Relaxed structures from a DFT study of AlN (P63mc); wurtzite structure, in shear on (10-10) along [-12-10]

They can include metastable forms, forms that only their symmetry keeps from distorting, and reference structures, such as a clean host or a free molecule. Many lattices were held, and may come from another functional.

The crystal (AlN), relaxed in r2SCAN with its shear strain held at 1.4% and its other strains free:
{"group": "P2_1", "cell": {"a": 3.086, "b": 4.975, "c": 3.105, "beta": 119.39}, "sites": [["Al", "2a", 0.1667, 0.5023, 0.3327], ["N", "2a", 0.1668, 0.1207, 0.331]]}

The crystal (AlN), relaxed in r2SCAN with its shear strain held at 3.5% and its other strains free:
{"group": "P2_1", "cell": {"a": 3.061, "b": 4.974, "c": 3.101, "beta": 118.41}, "sites": [["Al", "2a", 0.1669, 0.5024, 0.8317], ["N", "2a", 0.1675, 0.1206, 0.828]]}

The crystal (AlN), relaxed in r2SCAN with its shear strain held at 7% and its other strains free:
{"group": "P2_1", "cell": {"a": 3.023, "b": 4.969, "c": 3.09, "beta": 116.67}, "sites": [["Al", "2a", 0.1675, 0.5025, 0.3303], ["N", "2a", 0.1701, 0.1205, 0.3234]]}

The crystal (AlN), relaxed in r2SCAN with its shear strain held at 10.5% and its other strains free:
{"group": "P2_1", "cell": {"a": 2.991, "b": 4.96, "c": 3.074, "beta": 114.81}, "sites": [["Al", "2a", 0.1685, 0.5028, 0.8288], ["N", "2a", 0.1742, 0.1202, 0.8187]]}

The crystal (AlN), relaxed in r2SCAN with its shear strain held at 14% and its other strains free:
{"group": "P2_1", "cell": {"a": 2.963, "b": 4.947, "c": 3.053, "beta": 112.83}, "sites": [["Al", "2a", 0.1698, 0.5031, 0.8273], ["N", "2a", 0.1796, 0.1199, 0.8143]]}

The crystal (AlN), relaxed in r2SCAN with its shear strain held at 17.5% and its other strains free:
{"group": "P2_1", "cell": {"a": 2.94, "b": 4.93, "c": 3.027, "beta": 110.78}, "sites": [["Al", "2a", 0.1717, 0.5037, 0.8256], ["N", "2a", 0.1856, 0.1193, 0.8094]]}

The crystal (AlN), relaxed in r2SCAN with its shear strain held at 21% and its other strains free:
{"group": "P2_1", "cell": {"a": 2.92, "b": 4.906, "c": 2.999, "beta": 108.67}, "sites": [["Al", "2a", 0.1744, 0.5045, 0.8233], ["N", "2a", 0.1922, 0.1185, 0.8042]]}

The crystal (AlN), relaxed in r2SCAN with its shear strain held at 24.5% and its other strains free:
{"group": "P2_1", "cell": {"a": 2.902, "b": 4.877, "c": 2.967, "beta": 106.52}, "sites": [["Al", "2a", 0.178, 0.5057, 0.32], ["N", "2a", 0.1993, 0.1173, 0.2985]]}

The crystal (AlN), relaxed in r2SCAN with its shear strain held at 28% and its other strains free:
{"group": "P2_1", "cell": {"a": 2.884, "b": 4.837, "c": 2.933, "beta": 104.32}, "sites": [["Al", "2a", 0.1836, 0.5075, 0.315], ["N", "2a", 0.2067, 0.1155, 0.2921]]}

The crystal (AlN), relaxed in r2SCAN with its shear strain held at 26.25% and its other strains free:
{"group": "P2_1", "cell": {"a": 2.894, "b": 4.859, "c": 2.951, "beta": 105.42}, "sites": [["Al", "2a", 0.1805, 0.5065, 0.3179], ["N", "2a", 0.203, 0.1165, 0.2954]]}

The crystal (AlN), relaxed in r2SCAN with its shear strain held at 22.78% and its other strains free:
{"group": "P2_1", "cell": {"a": 2.911, "b": 4.892, "c": 2.983, "beta": 107.57}, "sites": [["Al", "2a", 0.1761, 0.5051, 0.8217], ["N", "2a", 0.1959, 0.1179, 0.8014]]}

The crystal (AlN), relaxed in PBEsol with its shear strain held at 1.4% and its other strains free:
{"group": "P2_1", "cell": {"a": 3.096, "b": 4.984, "c": 3.114, "beta": 119.39}, "sites": [["Al", "2a", 0.1667, 0.5025, 0.3327], ["N", "2a", 0.1668, 0.1205, 0.331]]}

The crystal (AlN), relaxed in PBEsol with its shear strain held at 3.5% and its other strains free:
{"group": "P2_1", "cell": {"a": 3.07, "b": 4.983, "c": 3.11, "beta": 118.41}, "sites": [["Al", "2a", 0.1669, 0.5025, 0.8316], ["N", "2a", 0.1676, 0.1205, 0.8278]]}

The crystal (AlN), relaxed in PBEsol with its shear strain held at 7% and its other strains free:
{"group": "P2_1", "cell": {"a": 3.033, "b": 4.978, "c": 3.099, "beta": 116.66}, "sites": [["Al", "2a", 0.1675, 0.5027, 0.8301], ["N", "2a", 0.1705, 0.1203, 0.8231]]}

The crystal (AlN), relaxed in PBEsol with its shear strain held at 10.5% and its other strains free:
{"group": "P2_1", "cell": {"a": 3.0, "b": 4.968, "c": 3.082, "beta": 114.79}, "sites": [["Al", "2a", 0.1685, 0.503, 0.3286], ["N", "2a", 0.1747, 0.12, 0.3182]]}

The crystal (AlN), relaxed in PBEsol with its shear strain held at 14% and its other strains free:
{"group": "P2_1", "cell": {"a": 2.973, "b": 4.954, "c": 3.059, "beta": 112.8}, "sites": [["Al", "2a", 0.17, 0.5034, 0.327], ["N", "2a", 0.1803, 0.1196, 0.3135]]}

The crystal (AlN), relaxed in PBEsol with its shear strain held at 17.5% and its other strains free:
{"group": "P2_1", "cell": {"a": 2.95, "b": 4.934, "c": 3.033, "beta": 110.73}, "sites": [["Al", "2a", 0.1721, 0.5041, 0.8252], ["N", "2a", 0.1867, 0.1189, 0.8084]]}

The crystal (AlN), relaxed in PBEsol with its shear strain held at 24.5% and its other strains free:
{"group": "P2_1", "cell": {"a": 2.912, "b": 4.874, "c": 2.971, "beta": 106.46}, "sites": [["Al", "2a", 0.179, 0.5065, 0.3189], ["N", "2a", 0.2009, 0.1165, 0.2971]]}

The crystal (AlN), relaxed in PBEsol with its shear strain held at 21% and its other strains free:
{"group": "P2_1", "cell": {"a": 2.93, "b": 4.908, "c": 3.003, "beta": 108.61}, "sites": [["Al", "2a", 0.1749, 0.5051, 0.3225], ["N", "2a", 0.1938, 0.1179, 0.3031]]}

The crystal (AlN), relaxed in RPBE with its shear strain held at 1.4% and its other strains free:
{"group": "P2_1", "cell": {"a": 3.127, "b": 5.045, "c": 3.145, "beta": 119.39}, "sites": [["Al", "2a", 0.1667, 0.5022, 0.3328], ["N", "2a", 0.1668, 0.1208, 0.3311]]}

The crystal (AlN), relaxed in RPBE with its shear strain held at 3.5% and its other strains free:
{"group": "P2_1", "cell": {"a": 3.101, "b": 5.043, "c": 3.142, "beta": 118.41}, "sites": [["Al", "2a", 0.1669, 0.5023, 0.3319], ["N", "2a", 0.1675, 0.1207, 0.3279]]}

The crystal (AlN), relaxed in RPBE with its shear strain held at 7% and its other strains free:
{"group": "P2_1", "cell": {"a": 3.063, "b": 5.039, "c": 3.131, "beta": 116.67}, "sites": [["Al", "2a", 0.1674, 0.5024, 0.8307], ["N", "2a", 0.1703, 0.1206, 0.8233]]}

The crystal (AlN), relaxed in RPBE with its shear strain held at 10.5% and its other strains free:
{"group": "P2_1", "cell": {"a": 3.03, "b": 5.03, "c": 3.115, "beta": 114.81}, "sites": [["Al", "2a", 0.1683, 0.5026, 0.8294], ["N", "2a", 0.1743, 0.1204, 0.8186]]}

The crystal (AlN), relaxed in RPBE with its shear strain held at 14% and its other strains free:
{"group": "P2_1", "cell": {"a": 3.002, "b": 5.018, "c": 3.093, "beta": 112.84}, "sites": [["Al", "2a", 0.1695, 0.5029, 0.328], ["N", "2a", 0.1796, 0.1201, 0.3141]]}

The crystal (AlN), relaxed in RPBE with its shear strain held at 17.5% and its other strains free:
{"group": "P2_1", "cell": {"a": 2.978, "b": 5.002, "c": 3.067, "beta": 110.78}, "sites": [["Al", "2a", 0.1713, 0.5034, 0.3264], ["N", "2a", 0.1857, 0.1196, 0.3092]]}

The crystal (AlN), relaxed in RPBE with its shear strain held at 21% and its other strains free:
{"group": "P2_1", "cell": {"a": 2.958, "b": 4.981, "c": 3.038, "beta": 108.68}, "sites": [["Al", "2a", 0.1738, 0.5041, 0.8242], ["N", "2a", 0.1924, 0.1189, 0.8039]]}

The crystal (AlN), relaxed in RPBE with its shear strain held at 24.5% and its other strains free:
{"group": "P2_1", "cell": {"a": 2.939, "b": 4.953, "c": 3.007, "beta": 106.53}, "sites": [["Al", "2a", 0.1772, 0.5051, 0.3209], ["N", "2a", 0.1994, 0.1179, 0.2984]]}

The crystal (AlN), relaxed in RPBE with its shear strain held at 28% and its other strains free:
{"group": "P2_1", "cell": {"a": 2.92, "b": 4.918, "c": 2.972, "beta": 104.34}, "sites": [["Al", "2a", 0.1826, 0.5066, 0.8161], ["N", "2a", 0.2066, 0.1164, 0.7922]]}

The crystal (AlN), relaxed in RPBE with its shear strain held at 26.25% and its other strains free:
{"group": "P2_1", "cell": {"a": 2.93, "b": 4.937, "c": 2.989, "beta": 105.43}, "sites": [["Al", "2a", 0.1797, 0.5057, 0.819], ["N", "2a", 0.203, 0.1173, 0.7952]]}

The crystal (AlN), relaxed in RPBE with its shear strain held at 23.1% and its other strains free:
{"group": "P2_1", "cell": {"a": 2.946, "b": 4.965, "c": 3.019, "beta": 107.39}, "sites": [["Al", "2a", 0.1758, 0.5046, 0.3223], ["N", "2a", 0.1966, 0.1184, 0.3006]]}
